Relaxed surfaces of Nd3Cu4Ge4 (Immm)

Miller indices refer to the conventional cell with roughly a = 4.3 Å, b = 6.7 Å, c = 14.2 Å. A slab's termination, or an adsorbate's site, needn't be the most stable one. Unless it was free, the lattice is the bulk crystal's, which may come from another functional.

A (011) slab (8 Cu, 8 Ge and 6 Nd atoms), relaxed in RPBE:
22
Lattice="4.3687 0 0 2.1843 8.0071 0 0 0 26.2422" pbc="T T F"
Nd 2.184 7.744 7.795
Ge 2.184 1.875 7.937
Cu 2.185 4.334 8.267
Ge 4.368 5.815 8.802
Cu 2.184 0.21 9.884
Nd 4.369 2.905 9.908
Cu 2.184 5.797 10.243
Ge 4.368 0.129 11.404
Ge 2.184 3.857 11.939
Cu 2.184 1.327 12.138
Nd 4.368 6.123 12.342
Nd 4.369 2.631 13.9
Cu 2.185 7.427 14.104
Ge 2.184 4.897 14.303
Ge 2.185 0.618 14.838
Cu 2.185 2.957 15.999
Nd 4.369 5.85 16.335
Cu 4.37 0.537 16.358
Ge 4.369 2.939 17.44
Cu 2.184 4.421 17.976
Ge 2.185 6.879 18.305
Nd 2.184 1.01 18.447

A (011) slab with H added as an adsorbate (16 Cu, 16 Ge, 1 H and 12 Nd atoms), relaxed in RPBE with the first 30 atoms held:
45
Lattice="2.1843 8.0071 0 -8.7373 0 0 0 0 26.2422" pbc="T T F"
Nd -6.553 7.744 6.545
Nd -2.184 7.744 6.545
Ge -6.554 1.875 6.687
Ge -2.185 1.875 6.687
Cu -6.553 4.334 7.017
Cu -2.184 4.334 7.017
Ge -4.369 5.815 7.552
Ge 0 5.815 7.552
Cu -6.554 0.21 8.634
Cu -2.185 0.21 8.634
Nd -4.369 2.905 8.658
Nd 0 2.905 8.658
Cu -6.553 5.797 8.993
Cu -2.185 5.797 8.993
Ge -4.369 0.129 10.154
Ge 0 0.129 10.154
Ge -6.553 3.857 10.689
Ge -2.184 3.857 10.689
Cu -6.553 1.327 10.888
Cu -2.185 1.327 10.888
Nd -4.369 6.123 11.092
Nd -0.001 6.123 11.092
Nd -4.368 2.631 12.65
Nd 0.001 2.631 12.65
Cu -6.553 7.427 12.854
Cu -2.184 7.427 12.854
Ge -6.553 4.897 13.053
Ge -2.184 4.897 13.053
Ge -6.553 0.618 13.588
Ge -2.184 0.618 13.588
Cu -6.549 2.957 14.753
Cu -2.188 2.965 14.751
Cu -0.001 0.547 15.104
Cu -4.365 0.596 15.091
Nd -4.401 5.839 15.061
Nd 0.031 5.842 15.056
Ge -4.366 2.94 16.249
Ge -0.002 2.947 16.202
Cu -6.556 4.396 16.745
Cu -2.178 4.356 16.769
Ge -2.185 6.843 16.902
Ge -6.55 6.859 17.026
Nd -6.573 1.01 17.184
Nd -2.166 1 17.188
H -2.183 7.736 18.293

A (011) slab with H added as an adsorbate (16 Cu, 16 Ge, 1 H and 12 Nd atoms), relaxed in RPBE with the first 30 atoms held:
45
Lattice="2.1843 8.0071 0 -8.7373 0 0 0 0 26.2422" pbc="T T F"
Nd -6.553 7.744 6.545
Nd -2.184 7.744 6.545
Ge -6.554 1.875 6.687
Ge -2.185 1.875 6.687
Cu -6.553 4.334 7.017
Cu -2.184 4.334 7.017
Ge -4.369 5.815 7.552
Ge 0 5.815 7.552
Cu -6.554 0.21 8.634
Cu -2.185 0.21 8.634
Nd -4.369 2.905 8.658
Nd 0 2.905 8.658
Cu -6.553 5.797 8.993
Cu -2.185 5.797 8.993
Ge -4.369 0.129 10.154
Ge 0 0.129 10.154
Ge -6.553 3.857 10.689
Ge -2.184 3.857 10.689
Cu -6.553 1.327 10.888
Cu -2.185 1.327 10.888
Nd -4.369 6.123 11.092
Nd -0.001 6.123 11.092
Nd -4.368 2.631 12.65
Nd 0.001 2.631 12.65
Cu -6.553 7.427 12.854
Cu -2.184 7.427 12.854
Ge -6.553 4.897 13.053
Ge -2.184 4.897 13.053
Ge -6.553 0.618 13.588
Ge -2.184 0.618 13.588
Cu -2.184 2.974 14.721
Cu -6.554 3.09 14.809
Cu -4.372 0.499 15.106
Cu 0.01 0.475 15.124
Nd -4.409 5.842 15.108
Nd 0.04 5.82 15.101
Ge -4.342 2.914 16.097
Ge -0.028 2.913 16.102
Cu -2.191 4.419 16.711
Cu -6.54 4.27 17.135
Ge -6.564 6.83 17.081
Ge -2.175 6.87 17.055
Nd -2.175 0.979 17.179
Nd -6.555 1.102 17.265
H -6.548 3.166 18.343
